Relaxed structures from a DFT study of an O vacancy in amorphous In-Zn oxide (In:Zn = 2:1)

They can include metastable forms and reference structures, such as a clean host or a free molecule. Learned potentials proposed many of the starting structures, and made any amorphous part.

A periodic cell (In48O95Zn24, charge +2), relaxed in r2SCAN:
167
Lattice="13.0828 0 0 0 13.0828 0 0 0 13.0828" pbc="T T T"
In 5.135 3.225 0.312
O 4.979 11.464 0.26
O 10.306 2.119 0.357
O 6.079 7.993 0.428
O 0.324 2.903 0.65
O 13.071 7.862 0.583
O 7.964 12.995 0.648
O 5.394 1.192 0.719
O 3.32 8.759 0.65
O 7.599 3.136 0.807
O 8.179 9.666 0.83
O 3.08 3.344 0.922
O 0.532 11.027 0.94
O 11.045 4.97 1.049
O 10.282 7.817 1.001
O 10.745 10.799 1.037
O 2.325 0.14 1.097
In 6.159 10.021 1.135
O 5.381 5.011 1.438
Zn 1.852 1.93 1.61
Zn 4.216 12.916 1.564
O 7.989 6.352 1.712
O 1.204 5.439 1.807
In 7.052 1.228 2.067
In 3.318 5.165 2.107
Zn 10.268 1.682 2.194
In 12.679 4.117 2.257
In 9.743 9.439 2.33
Zn 1.869 11.73 2.291
In 7.261 4.404 2.429
In 6.001 7.148 2.369
Zn 0.322 7.202 2.414
In 12.123 11.47 2.366
In 10.108 6.236 2.481
O 3.532 10.862 2.689
O 3.993 7.001 2.884
In 3.138 8.838 3.001
O 11.216 0.101 3.129
O 6.131 9.277 3.103
O 11.37 2.918 3.223
O 5.201 13.079 3.344
O 8.733 1.273 3.366
O 1.082 2.29 3.435
O 1.145 8.599 3.426
O 6.393 2.759 3.47
O 12.149 6.007 3.485
O 8.73 10.881 3.52
O 11.471 9.808 3.722
O 0.565 11.954 3.738
O 9.089 4.827 3.791
O 6.436 5.796 3.94
O 9.361 7.824 3.859
O 3.411 4.283 3.977
In 12.848 0.895 4.295
In 9.574 12.572 4.323
Zn 0.274 9.983 4.416
In 4.763 11.205 4.365
In 7.584 9.686 4.748
Zn 2.164 3.128 4.836
Zn 4.413 0.885 4.88
In 10.343 3.523 4.907
In 8.14 6.412 4.908
In 4.949 4.92 5.094
O 3.832 9.37 5.097
In 7.321 2.078 5.19
Zn 10.703 8.674 5.173
In 12.971 5.922 5.437
O 11.391 1.81 5.655
O 3.43 12.255 5.746
O 8.322 0.226 5.797
O 6.883 7.975 5.77
O 6.314 10.97 5.771
O 3.381 2.09 6.004
O 1.147 4.174 6.206
O 9.199 9.415 6.237
O 0.532 0.578 6.263
O 5.815 1.028 6.305
O 8.908 2.883 6.337
O 6.25 3.834 6.27
O 11.547 4.569 6.292
O 0.527 10.319 6.311
O 10.79 12.178 6.294
O 1.339 7.01 6.375
O 11.676 7.5 6.375
O 4.245 6.211 6.528
In 4.944 8.158 6.597
In 2.637 10.431 6.572
O 8.691 6.05 6.823
In 12.757 2.768 7.005
Zn 12.664 12.04 6.961
In 9.899 1.011 7.098
Zn 0.212 8.448 7.111
In 6.818 12.486 7.139
In 2.406 0.554 7.163
In 2.443 5.563 7.43
In 5.005 2.568 7.597
In 8.124 8.041 7.646
In 9.72 10.922 7.644
In 7.886 4.24 7.743
In 10.87 5.973 7.795
O 3.609 9.109 7.834
O 2.405 11.714 8.306
O 8.691 12.722 8.34
O 11.247 1.877 8.46
O 1.103 2.091 8.464
O 3.698 4.048 8.53
O 6.188 8.144 8.544
O 6.869 2.557 8.589
O 3.775 1.075 8.823
O 9.779 4.463 8.818
O 0.802 8.927 8.85
O 12.697 5.776 8.895
O 8.373 9.809 8.858
O 5.989 11.84 8.942
O 9.63 7.211 8.995
O 11.075 10.286 9.033
O 12.762 12.363 8.971
O 2.406 6.449 9.385
Zn 2.695 2.589 9.496
In 4.048 12.105 9.608
O 7.228 5.155 9.662
In 3.48 8.298 9.706
In 1.026 10.792 9.702
In 12.848 1.227 9.796
Zn 10.367 3.002 9.905
In 6.628 9.92 10.024
Zn 6.545 6.897 10.072
Zn 7.915 12.787 10.138
Zn 0.105 4.442 10.206
In 0.438 7.335 10.153
In 9.953 8.849 10.188
Zn 9.062 5.641 10.261
In 3.707 5.114 10.542
O 4.549 10.024 10.546
In 6.923 3.097 10.579
In 11.283 11.773 10.566
O 12.105 2.981 10.815
O 1.998 3.788 10.834
O 4.76 6.952 10.822
O 7.808 8.168 11.048
O 7.021 1.073 11.234
O 8.949 3.091 11.234
O 11.739 7.985 11.193
O 2.039 8.7 11.249
O 2.514 11.825 11.164
O 9.687 12.882 11.28
O 5.107 3.742 11.397
O 12.978 10.851 11.422
O 7.267 11.335 11.459
O 12.764 0.451 11.732
O 10.277 10.167 11.718
O 0.206 5.724 11.761
O 9.459 5.891 12.11
Zn 8.839 1.319 12.328
In 3.375 10.288 12.325
Zn 6.276 12.867 12.506
Zn 12.046 2.053 12.613
Zn 0.977 12.339 12.56
In 11.516 6.481 12.687
In 1.542 4.404 12.834
O 2.996 6.001 12.764
Zn 4.488 7.252 12.765
In 12.114 9.579 12.826
In 8.973 11.365 12.804
Zn 1.79 7.639 12.937
Zn 9.423 3.961 13.013
In 8.269 7.573 13.02

A periodic cell (In48O95Zn24, charge +2), relaxed in HSE06:
167
Lattice="13.0828 0 0 0 13.0828 0 0 0 13.0828" pbc="T T T"
O 10.36 2.112 0.337
In 5.077 3.233 0.31
O 5.027 11.477 0.293
O 6.086 7.989 0.435
O 13.066 7.887 0.574
O 3.337 8.769 0.602
O 8.034 13.02 0.59
O 5.475 1.241 0.742
O 0.333 2.945 0.673
O 7.711 3.201 0.837
O 8.178 9.689 0.821
O 3.063 3.357 0.942
O 0.534 11.056 0.929
O 11.042 5.015 1.047
O 10.258 7.821 1.009
O 10.758 10.789 1.029
O 2.373 0.157 1.122
In 6.163 10.006 1.157
O 5.371 4.968 1.462
Zn 1.835 1.932 1.643
Zn 4.267 12.986 1.589
O 7.975 6.363 1.714
O 1.218 5.449 1.827
In 7.221 1.347 1.954
In 3.317 5.146 2.149
Zn 10.369 1.681 2.183
In 12.652 4.175 2.231
In 9.741 9.45 2.321
Zn 1.904 11.717 2.267
In 7.263 4.431 2.444
Zn 0.316 7.219 2.407
In 6.011 7.151 2.371
In 12.137 11.458 2.358
In 10.093 6.25 2.484
O 3.524 10.788 2.716
O 4.003 6.997 2.847
In 3.142 8.804 3.07
O 6.165 9.235 3.096
O 11.263 0.083 3.153
O 11.383 2.974 3.22
O 8.805 1.26 3.319
O 6.477 2.738 3.439
O 1.157 8.578 3.445
O 5.074 13.062 3.405
O 1.119 2.209 3.49
O 12.148 6.025 3.487
O 8.747 10.866 3.536
O 11.477 9.799 3.703
O 0.587 11.919 3.721
O 9.096 4.856 3.804
O 9.35 7.826 3.851
O 3.43 4.279 4.014
O 6.432 5.806 3.951
In 12.893 0.831 4.333
In 9.571 12.579 4.29
Zn 0.281 9.982 4.409
In 4.697 11.219 4.402
In 7.561 9.695 4.744
Zn 4.363 0.884 4.925
Zn 2.163 3.128 4.865
In 10.34 3.519 4.899
In 8.138 6.431 4.908
In 4.955 4.947 5.118
O 3.833 9.361 5.143
In 7.302 2.07 5.188
Zn 10.682 8.678 5.161
In 12.94 5.913 5.441
O 11.413 1.813 5.64
O 6.304 10.993 5.739
O 8.315 0.234 5.758
O 6.87 7.988 5.774
O 3.402 12.221 5.824
O 3.351 2.075 6.061
O 1.122 4.17 6.22
O 9.174 9.414 6.231
O 0.522 0.52 6.296
O 5.809 1.038 6.316
O 8.896 2.875 6.313
O 6.225 3.823 6.27
O 11.527 4.566 6.293
O 0.53 10.291 6.311
O 10.769 12.17 6.298
O 1.303 6.981 6.383
O 11.647 7.485 6.366
O 4.221 6.223 6.53
In 4.945 8.153 6.629
In 2.619 10.404 6.621
O 8.648 6.049 6.821
In 12.738 2.766 7.003
Zn 12.642 11.993 6.99
In 9.896 1 7.057
Zn 0.185 8.431 7.111
In 6.799 12.487 7.115
In 2.381 0.531 7.198
In 2.427 5.569 7.435
In 4.982 2.565 7.607
In 8.116 8.038 7.638
In 9.68 10.918 7.626
In 7.871 4.237 7.736
In 10.857 5.971 7.796
O 3.591 9.075 7.861
O 8.656 12.717 8.293
O 11.226 1.854 8.435
O 2.39 11.684 8.351
O 1.067 2.085 8.465
O 3.679 4.048 8.536
O 6.192 8.138 8.537
O 6.834 2.59 8.594
O 3.745 1.062 8.837
O 9.759 4.467 8.796
O 8.355 9.798 8.849
O 12.663 5.782 8.916
O 0.735 8.93 8.855
O 5.96 11.827 8.911
O 9.62 7.214 8.979
O 11.028 10.273 9.002
O 12.759 12.332 8.994
O 2.393 6.443 9.384
Zn 2.66 2.598 9.486
In 4.043 12.101 9.601
O 7.226 5.153 9.664
In 3.478 8.282 9.729
In 1.045 10.755 9.745
In 12.818 1.208 9.78
Zn 10.363 3.009 9.874
In 6.629 9.925 10.013
Zn 6.539 6.897 10.072
In 0.42 7.334 10.144
Zn 7.918 12.789 10.113
Zn 0.101 4.45 10.228
In 9.939 8.839 10.177
Zn 9.053 5.641 10.255
In 3.692 5.11 10.547
In 11.277 11.725 10.519
In 6.924 3.098 10.582
O 4.569 10.008 10.55
O 12.095 2.974 10.777
O 4.75 6.935 10.814
O 2.001 3.796 10.856
O 7.808 8.166 11.053
O 7.035 1.078 11.209
O 8.95 3.092 11.22
O 11.733 7.994 11.191
O 2.017 8.72 11.21
O 2.551 11.806 11.184
O 9.719 12.859 11.224
O 5.115 3.75 11.41
O 12.961 10.867 11.423
O 7.284 11.341 11.429
O 12.854 0.501 11.722
O 10.276 10.155 11.702
O 0.19 5.732 11.776
O 9.468 5.909 12.102
Zn 8.927 1.308 12.262
In 3.439 10.307 12.332
Zn 6.322 12.878 12.507
Zn 12.099 2.077 12.591
Zn 1 12.355 12.555
O 2.986 6.009 12.736
In 11.505 6.508 12.681
In 1.544 4.434 12.848
Zn 4.484 7.262 12.761
In 12.114 9.594 12.815
In 8.979 11.353 12.771
Zn 1.792 7.673 12.913
Zn 9.439 3.96 13.013
In 8.268 7.578 13.021

A periodic cell (In48O95Zn24, charge +2), relaxed in r2SCAN:
167
Lattice="13.0828 0 0 0 13.0828 0 0 0 13.0828" pbc="T T T"
O 4.981 11.381 0.225
In 5.121 3.145 0.327
O 10.259 2.15 0.418
O 6.102 7.923 0.401
O 0.001 7.871 0.611
O 5.278 1.071 0.659
O 0.318 2.892 0.664
O 3.36 8.767 0.678
O 7.923 12.957 0.673
O 8.175 9.636 0.814
O 7.343 2.924 0.926
O 3.069 3.31 0.932
O 11.097 4.974 1.037
O 10.283 7.796 1.017
O 0.469 11.015 0.99
O 2.241 0.091 1.089
In 6.145 9.945 1.119
O 10.712 10.805 1.064
O 5.378 4.985 1.443
Zn 4.145 12.788 1.498
Zn 1.837 1.904 1.599
O 8.005 6.244 1.672
O 1.179 5.429 1.85
In 6.91 1.096 2.107
In 3.309 5.178 2.069
Zn 10.184 1.71 2.255
In 12.698 4.089 2.293
In 6.002 7.067 2.339
In 9.724 9.416 2.33
Zn 1.813 11.697 2.338
In 7.208 4.311 2.446
Zn 0.332 7.207 2.447
In 12.067 11.496 2.407
In 10.087 6.196 2.473
O 3.526 10.903 2.701
O 3.999 6.982 2.917
In 3.19 8.845 3.029
O 6.154 9.178 3.068
O 11.168 0.132 3.177
O 11.328 2.938 3.238
O 5.22 0.009 3.271
O 8.631 1.274 3.396
O 1.034 2.291 3.43
O 1.171 8.628 3.431
O 12.12 6.016 3.496
O 8.711 10.869 3.516
O 6.186 2.645 3.611
O 11.452 9.807 3.732
O 9.05 4.773 3.792
O 0.515 11.986 3.787
O 3.449 4.217 3.911
O 6.444 5.734 3.93
O 9.345 7.794 3.854
In 9.541 12.553 4.338
In 12.833 0.903 4.355
Zn 0.247 9.973 4.435
In 4.713 11.319 4.406
Zn 4.691 1.397 4.533
In 7.533 9.676 4.722
Zn 2.133 3.163 4.798
In 10.357 3.554 4.941
In 8.129 6.385 4.908
In 4.933 4.894 5.079
O 3.878 9.355 5.089
In 7.399 2.08 5.223
Zn 10.664 8.679 5.174
In 12.963 5.972 5.432
O 11.411 1.836 5.695
O 6.314 11.015 5.731
O 3.283 12.075 5.696
O 8.355 0.223 5.84
O 6.889 7.959 5.765
O 3.447 2.106 5.854
O 1.159 4.223 6.16
O 9.175 9.452 6.229
O 5.815 1.029 6.263
O 6.273 3.854 6.277
O 11.559 4.602 6.304
O 0.468 10.322 6.334
O 10.831 12.203 6.327
O 0.588 0.712 6.386
O 8.94 2.897 6.375
O 1.315 7.064 6.391
O 11.645 7.52 6.385
O 4.224 6.19 6.497
In 4.954 8.127 6.577
In 2.58 10.293 6.583
O 8.703 6.058 6.824
In 2.578 0.46 6.936
In 12.752 2.836 7.026
Zn 12.703 12.095 7.018
In 9.913 1.006 7.138
In 6.81 12.498 7.142
Zn 0.142 8.463 7.165
In 2.42 5.583 7.413
In 5.022 2.565 7.567
In 8.142 8.057 7.639
In 9.739 10.934 7.655
In 7.882 4.26 7.76
In 10.88 5.984 7.818
O 3.598 9.014 7.828
O 2.388 11.657 8.277
O 8.674 12.713 8.36
O 11.175 1.883 8.522
O 3.705 4.022 8.488
O 6.208 8.146 8.537
O 6.865 2.562 8.599
O 3.671 1.072 8.706
O 0.818 2.638 8.742
O 9.765 4.485 8.835
O 12.701 5.776 8.897
O 0.812 8.922 8.882
O 8.397 9.816 8.867
O 5.929 11.825 8.902
O 9.653 7.247 8.991
O 12.79 12.44 9.014
O 11.103 10.344 9.064
Zn 2.643 2.586 9.418
O 2.416 6.406 9.383
In 4 12.073 9.575
O 7.226 5.171 9.67
In 3.475 8.259 9.716
In 1.006 10.809 9.702
In 12.772 1.296 9.854
Zn 10.327 3.031 9.944
In 6.629 9.938 9.997
Zn 0.164 4.342 10.131
Zn 6.545 6.919 10.083
Zn 9.057 5.699 10.248
In 0.454 7.298 10.169
In 9.983 8.876 10.201
Zn 7.979 12.818 10.173
In 3.755 5.051 10.489
O 4.551 9.985 10.521
In 6.93 3.106 10.593
In 11.301 11.819 10.627
O 4.752 6.902 10.823
O 12.014 3.033 10.933
O 2.095 3.758 10.883
O 7.833 8.157 11.05
O 7.032 1.081 11.247
O 11.775 8.019 11.209
O 2.523 11.812 11.156
O 8.927 3.124 11.306
O 2.063 8.652 11.282
O 9.693 12.918 11.346
O 5.135 3.737 11.425
O 7.276 11.347 11.428
O 13.008 10.87 11.453
O 0.232 5.698 11.732
O 10.296 10.192 11.736
O 12.73 0.446 11.769
O 9.544 5.918 12.077
In 3.379 10.249 12.298
Zn 8.764 1.351 12.426
Zn 6.251 12.841 12.483
Zn 0.98 12.349 12.6
Zn 12.014 2.034 12.675
In 11.586 6.51 12.693
In 1.541 4.388 12.828
Zn 4.493 7.206 12.763
In 8.957 11.359 12.819
Zn 9.712 4.023 12.901
O 2.988 6.004 12.913
In 12.13 9.605 12.86
In 8.291 7.539 13.018
Zn 1.812 7.641 12.997

A periodic cell (In48O95Zn24, charge +2), relaxed in r2SCAN:
167
Lattice="13.0828 0 0 0 13.0828 0 0 0 13.0828" pbc="T T T"
In 5.118 3.166 0.335
O 4.972 11.403 0.253
O 10.266 2.167 0.406
O 6.09 7.941 0.415
O 13.071 7.898 0.627
O 5.274 1.095 0.681
O 0.303 2.91 0.663
O 3.344 8.78 0.684
O 7.919 12.98 0.69
O 8.162 9.651 0.83
O 7.344 2.957 0.928
O 3.059 3.331 0.936
O 10.26 7.804 1.037
O 0.461 11.031 0.978
O 2.236 0.114 1.101
O 11.083 4.989 1.053
In 6.134 9.963 1.141
O 10.698 10.806 1.072
O 5.359 4.996 1.46
Zn 4.137 12.814 1.525
Zn 1.826 1.923 1.607
O 7.987 6.257 1.69
O 1.182 5.447 1.839
In 6.901 1.125 2.126
In 3.301 5.183 2.097
Zn 10.174 1.723 2.248
In 12.692 4.104 2.302
In 9.708 9.426 2.35
Zn 1.804 11.702 2.326
In 5.99 7.08 2.351
In 12.056 11.493 2.408
In 7.195 4.325 2.47
In 10.073 6.202 2.495
Zn 0.33 7.221 2.458
O 3.519 10.931 2.727
O 3.982 7.003 2.91
In 3.192 8.872 3.054
O 6.142 9.176 3.081
O 11.153 0.137 3.161
O 11.311 2.954 3.236
O 5.19 0.05 3.302
O 8.627 1.293 3.4
O 1.022 2.33 3.432
O 1.173 8.637 3.439
O 12.129 6.015 3.509
O 8.694 10.882 3.531
O 6.185 2.673 3.624
O 11.442 9.808 3.742
O 9.036 4.787 3.814
O 0.505 11.979 3.768
O 3.424 4.251 3.949
O 6.423 5.752 3.949
O 9.342 7.796 3.868
In 12.816 0.913 4.32
In 9.53 12.57 4.346
Zn 0.246 9.981 4.435
In 4.667 11.382 4.457
Zn 4.653 1.391 4.606
In 7.503 9.7 4.738
Zn 2.122 3.17 4.826
In 8.108 6.406 4.923
In 10.351 3.565 4.952
In 4.922 4.913 5.112
O 3.851 9.412 5.114
In 7.391 2.104 5.236
Zn 10.653 8.686 5.189
In 12.956 5.963 5.455
O 11.392 1.841 5.683
O 6.293 11.045 5.748
O 8.341 0.243 5.847
O 6.862 7.979 5.779
O 3.297 12.186 5.793
O 3.427 2.147 5.917
O 1.144 4.212 6.207
O 9.154 9.454 6.235
O 0.543 0.638 6.287
O 5.817 1.064 6.282
O 6.264 3.878 6.304
O 11.554 4.599 6.327
O 0.469 10.327 6.334
O 10.795 12.201 6.319
O 8.934 2.912 6.394
O 1.309 7.051 6.412
O 11.643 7.525 6.396
O 4.212 6.223 6.52
In 4.926 8.166 6.595
In 2.576 10.387 6.617
O 8.687 6.073 6.837
In 12.76 2.797 7.029
Zn 12.674 12.083 6.986
In 2.476 0.567 7.061
In 9.916 1.019 7.139
Zn 0.154 8.473 7.159
In 6.8 12.526 7.158
In 2.422 5.59 7.446
In 5.02 2.584 7.603
In 8.117 8.069 7.65
In 9.714 10.941 7.659
In 7.878 4.274 7.777
In 10.865 5.998 7.823
O 3.583 9.078 7.846
O 2.362 11.723 8.327
O 8.681 12.74 8.374
O 11.231 1.911 8.498
O 1.06 2.175 8.505
O 3.701 4.06 8.531
O 6.872 2.578 8.62
O 6.182 8.164 8.552
O 3.754 1.093 8.77
O 9.767 4.494 8.848
O 12.687 5.8 8.926
O 0.8 8.951 8.881
O 8.366 9.83 8.871
O 5.941 11.847 8.926
O 9.631 7.252 9.002
O 12.729 12.408 8.997
O 11.065 10.321 9.063
O 2.394 6.447 9.406
Zn 2.683 2.604 9.477
In 4.007 12.114 9.598
O 7.22 5.184 9.695
In 3.466 8.295 9.725
In 0.992 10.832 9.714
In 12.836 1.268 9.828
Zn 10.343 3.026 9.932
In 6.612 9.957 10.013
Zn 6.535 6.933 10.092
Zn 0.094 4.456 10.23
In 0.44 7.355 10.184
In 9.947 8.88 10.216
Zn 7.953 12.836 10.182
Zn 9.055 5.702 10.264
In 3.711 5.1 10.54
O 4.537 10.02 10.539
In 6.919 3.129 10.61
In 11.265 11.816 10.603
O 1.997 3.795 10.848
O 4.744 6.942 10.832
O 12.069 3.016 10.87
O 7.821 8.174 11.064
O 11.752 8.037 11.223
O 2.512 11.838 11.183
O 7.023 1.107 11.269
O 8.94 3.136 11.295
O 2.04 8.684 11.289
O 9.68 12.931 11.349
O 5.095 3.743 11.427
O 12.976 10.892 11.448
O 7.26 11.368 11.448
O 10.272 10.205 11.743
O 12.744 0.47 11.757
O 0.215 5.749 11.783
O 9.525 5.93 12.098
In 3.366 10.276 12.317
Zn 8.764 1.364 12.425
Zn 6.246 12.861 12.507
Zn 0.973 12.365 12.598
Zn 12.018 2.044 12.653
In 11.556 6.548 12.728
In 1.53 4.406 12.847
O 2.983 6.009 12.843
Zn 4.477 7.243 12.772
In 8.944 11.375 12.832
Zn 9.683 4.037 12.919
In 12.117 9.629 12.86
In 8.271 7.554 13.035
Zn 1.796 7.655 12.997

A periodic cell (In48O95Zn24, charge +2), relaxed in HSE06:
167
Lattice="13.0828 0 0 0 13.0828 0 0 0 13.0828" pbc="T T T"
O 4.999 11.386 0.244
In 5.11 3.178 0.345
O 10.265 2.176 0.424
O 6.097 7.921 0.416
O 13.061 7.908 0.63
O 5.285 1.106 0.664
O 0.317 2.941 0.673
O 3.37 8.814 0.662
O 7.932 12.977 0.668
O 8.159 9.656 0.819
O 3.065 3.341 0.949
O 7.318 2.961 0.96
O 10.246 7.802 1.046
O 0.428 11.061 1.004
O 2.244 0.114 1.105
O 11.083 5.017 1.054
In 6.133 9.933 1.128
O 10.696 10.809 1.084
O 5.359 4.991 1.485
Zn 4.15 12.814 1.493
Zn 1.823 1.934 1.615
O 7.986 6.251 1.69
O 1.161 5.437 1.9
In 6.908 1.126 2.097
In 3.291 5.204 2.096
Zn 10.188 1.736 2.269
In 12.665 4.125 2.285
In 5.994 7.075 2.35
In 9.707 9.426 2.338
Zn 1.798 11.714 2.336
In 12.039 11.504 2.43
In 7.188 4.335 2.474
In 10.062 6.21 2.494
Zn 0.318 7.224 2.47
O 3.503 10.906 2.739
O 3.995 7.018 2.902
In 3.191 8.863 3.072
O 6.168 9.172 3.066
O 11.16 0.142 3.211
O 11.301 2.996 3.246
O 5.202 0.028 3.271
O 8.614 1.272 3.379
O 1.18 8.645 3.44
O 1.028 2.269 3.461
O 12.097 6.041 3.523
O 8.717 10.863 3.545
O 6.201 2.655 3.635
O 11.445 9.81 3.738
O 9.037 4.801 3.822
O 0.494 11.992 3.79
O 3.443 4.257 3.94
O 9.323 7.805 3.868
O 6.433 5.76 3.954
In 9.502 12.576 4.318
In 12.837 0.893 4.382
Zn 0.24 9.986 4.441
In 4.691 11.354 4.419
Zn 4.705 1.428 4.537
In 7.511 9.69 4.733
Zn 2.127 3.18 4.808
In 8.113 6.412 4.926
In 10.356 3.583 4.962
In 4.933 4.913 5.099
O 3.888 9.377 5.121
In 7.402 2.097 5.238
Zn 10.636 8.693 5.187
In 12.927 5.981 5.452
O 11.428 1.866 5.701
O 6.32 11.071 5.696
O 3.292 12.076 5.742
O 8.361 0.249 5.836
O 6.872 7.989 5.784
O 3.445 2.109 5.859
O 1.141 4.23 6.178
O 5.828 1.055 6.278
O 6.256 3.87 6.293
O 11.545 4.619 6.334
O 9.149 9.469 6.25
O 0.484 10.319 6.343
O 0.587 0.703 6.401
O 8.935 2.912 6.376
O 1.282 7.055 6.396
O 11.623 7.528 6.402
O 10.819 12.213 6.364
O 4.207 6.206 6.5
In 4.943 8.131 6.601
In 2.584 10.301 6.609
O 8.662 6.08 6.84
In 2.571 0.475 6.933
In 12.745 2.853 7.037
Zn 12.696 12.09 7.045
In 9.918 1.007 7.124
In 6.799 12.515 7.137
Zn 0.135 8.468 7.179
In 2.406 5.605 7.406
In 5.015 2.574 7.572
In 8.129 8.073 7.653
In 9.713 10.947 7.669
In 7.867 4.282 7.774
In 10.87 6.008 7.844
O 3.57 8.993 7.842
O 2.366 11.652 8.295
O 8.64 12.722 8.342
O 11.15 1.883 8.521
O 3.695 4.023 8.482
O 6.203 8.159 8.546
O 6.837 2.609 8.616
O 3.647 1.076 8.698
O 0.79 2.628 8.752
O 9.746 4.514 8.836
O 12.67 5.806 8.938
O 0.763 8.936 8.911
O 8.377 9.823 8.88
O 5.886 11.819 8.872
O 9.643 7.277 8.997
O 12.777 12.438 9.045
O 11.056 10.363 9.083
Zn 2.614 2.603 9.409
O 2.41 6.404 9.372
In 3.978 12.08 9.555
O 7.214 5.19 9.685
In 3.46 8.25 9.73
In 1.002 10.813 9.724
In 12.735 1.302 9.853
Zn 10.312 3.057 9.936
In 6.615 9.964 9.986
Zn 6.527 6.94 10.103
Zn 0.151 4.368 10.165
In 0.436 7.317 10.193
In 9.964 8.89 10.22
Zn 7.991 12.832 10.178
Zn 9.039 5.729 10.259
In 3.764 5.04 10.45
O 4.553 9.972 10.516
In 6.924 3.121 10.607
In 11.297 11.81 10.635
O 4.722 6.886 10.832
O 11.998 3.044 10.923
O 2.1 3.793 10.896
O 7.835 8.155 11.073
O 7.04 1.1 11.24
O 11.759 8.037 11.233
O 2.541 11.806 11.156
O 8.914 3.14 11.309
O 2.055 8.649 11.278
O 9.701 12.912 11.344
O 5.138 3.757 11.443
O 7.274 11.361 11.414
O 13.001 10.883 11.465
O 12.74 0.477 11.767
O 0.223 5.724 11.763
O 10.29 10.202 11.754
O 9.544 5.936 12.091
In 3.412 10.265 12.284
Zn 8.788 1.356 12.416
Zn 6.268 12.866 12.491
Zn 0.967 12.373 12.611
Zn 12.025 2.066 12.672
In 11.574 6.542 12.715
In 1.553 4.426 12.844
Zn 4.474 7.22 12.773
In 8.94 11.362 12.817
Zn 9.702 4.044 12.904
In 12.119 9.634 12.875
O 2.959 6.045 13.004
In 8.282 7.545 13.037
Zn 1.802 7.692 13.024

A periodic cell (In48O95Zn24), relaxed in r2SCAN:
167
Lattice="13.0828 0 0 0 13.0828 0 0 0 13.0828" pbc="T T T"
In 8.306 7.709 0.011
Zn 9.684 3.711 0.158
O 5.003 11.434 0.245
O 6.059 7.973 0.383
O 10.516 1.909 0.458
O 5.453 1.179 0.626
O 0.345 2.97 0.63
O 0.093 7.858 0.562
O 3.249 8.924 0.82
O 3.069 3.245 0.918
O 11.018 4.987 0.939
O 8.111 12.963 0.892
O 8.133 9.677 0.96
O 0.409 11.06 1.015
O 2.309 0.163 1.101
O 10.351 7.852 1.135
O 8.124 2.984 1.177
O 5.384 5.313 1.247
In 6.082 9.98 1.157
O 10.692 10.78 1.173
Zn 4.223 12.906 1.441
Zn 1.77 1.92 1.636
O 8.026 6.322 1.641
O 1.233 5.373 1.922
In 6.999 1.189 2.067
In 3.396 5.086 2.057
In 12.67 4.09 2.246
In 7.07 4.405 2.191
Zn 10.133 1.641 2.34
Zn 1.808 11.771 2.29
Zn 0.378 7.169 2.373
In 5.884 7.164 2.364
In 10.051 6.208 2.478
In 9.7 9.438 2.473
In 12.028 11.538 2.477
O 3.471 10.937 2.695
O 3.88 6.955 3.033
In 3.076 8.876 2.997
O 6.056 9.194 3.094
O 5.079 0.181 3.23
O 11.224 3.027 3.16
O 11.137 0.134 3.307
O 1.004 2.292 3.447
O 6.298 2.749 3.401
O 12.083 6.028 3.385
O 1.073 8.561 3.489
O 8.622 1.177 3.646
O 8.647 10.851 3.683
O 9.063 4.84 3.84
O 6.379 5.711 3.827
O 0.537 11.989 3.788
O 3.731 3.99 3.873
O 9.313 7.838 3.937
O 11.406 9.912 3.876
Zn 4.688 1.778 4.332
In 12.867 0.862 4.421
In 4.51 11.524 4.362
Zn 0.247 9.981 4.478
In 9.522 12.504 4.55
Zn 2.2 3.173 4.757
In 8.027 6.395 4.84
In 7.312 9.734 4.801
In 10.404 3.648 4.933
O 3.696 9.335 5.044
In 7.483 2.319 5.09
In 4.836 5.148 5.197
In 12.926 6.11 5.278
Zn 10.513 8.843 5.291
O 11.463 1.931 5.65
O 6.059 11.129 5.656
O 6.743 7.933 5.761
O 3.093 12.009 5.75
O 5.975 1.208 5.911
O 3.445 2.118 5.906
O 1.096 4.306 5.891
In 4.529 7.719 6.092
O 6.314 3.984 6.236
O 11.585 4.739 6.272
O 11.616 7.624 6.324
O 10.908 12.198 6.295
O 0.61 0.767 6.44
O 9.017 2.864 6.384
O 1.293 7.055 6.407
O 8.955 9.558 6.364
O 0.541 10.304 6.363
O 8.429 12.935 6.353
O 8.69 6.05 6.747
In 2.664 10.224 6.766
In 12.852 2.919 6.944
In 2.639 0.46 7.009
Zn 12.735 12.02 6.997
In 6.371 12.599 7.101
In 10.128 1.063 7.187
Zn 0.096 8.498 7.171
In 5.165 2.498 7.473
In 8.083 8 7.536
In 9.316 11.271 7.633
In 7.954 4.275 7.748
In 1.659 5.48 7.727
In 10.835 6.099 7.741
O 3.7 8.677 7.726
O 4.627 0.406 8.108
O 11.576 1.999 8.429
O 3.894 3.859 8.482
O 2.525 11.477 8.475
O 6.982 2.594 8.615
O 0.905 3.662 8.592
O 7.313 11.491 8.626
O 9.907 4.471 8.786
O 12.725 6.058 8.812
O 6.499 8.393 8.756
O 9.552 7.29 8.889
O 0.775 8.926 8.877
O 9.723 12.982 8.911
O 12.698 12.191 8.974
O 2.001 1.018 9.073
O 10.264 10.148 9.088
Zn 2.49 2.813 9.382
O 2.539 6.314 9.446
O 7.32 5.219 9.642
In 13.036 1.101 9.739
In 3.722 8.213 9.723
In 1.051 10.735 9.823
Zn 10.512 2.995 9.904
In 3.552 12.744 9.865
Zn 12.88 4.499 10.048
Zn 6.801 7.009 10.14
In 6.709 10.042 10.129
Zn 8.257 12.867 10.2
In 4.087 4.953 10.289
In 0.634 7.373 10.268
Zn 9.165 5.434 10.381
In 11.067 11.619 10.37
In 10.005 8.519 10.46
In 7.149 3.128 10.643
O 4.666 9.934 10.557
O 12.192 2.91 10.839
O 4.957 6.79 10.799
O 7.824 8.418 11.117
O 4.566 0.756 11.218
O 2.713 3.523 11.185
O 11.971 8.052 11.231
O 2.204 8.601 11.232
O 7.498 1.203 11.334
O 9.174 3.562 11.308
O 2.381 11.649 11.327
O 12.795 10.886 11.399
O 5.447 3.881 11.529
O 7.305 11.513 11.485
O 0.238 5.612 11.643
O 9.888 12.759 11.627
O 0.068 0.585 11.717
O 9.675 6.58 11.811
O 10.22 9.993 11.866
Zn 6.116 13.001 12.206
In 3.522 10.21 12.305
In 4.267 2.422 12.466
Zn 8.974 1.145 12.631
Zn 12.18 1.953 12.602
Zn 0.953 12.273 12.611
In 11.633 6.554 12.714
In 1.6 4.425 12.776
Zn 4.898 6.51 12.765
In 12.102 9.64 12.915
In 8.977 11.322 12.926
O 3.007 6.024 12.999
Zn 1.997 7.696 13.05
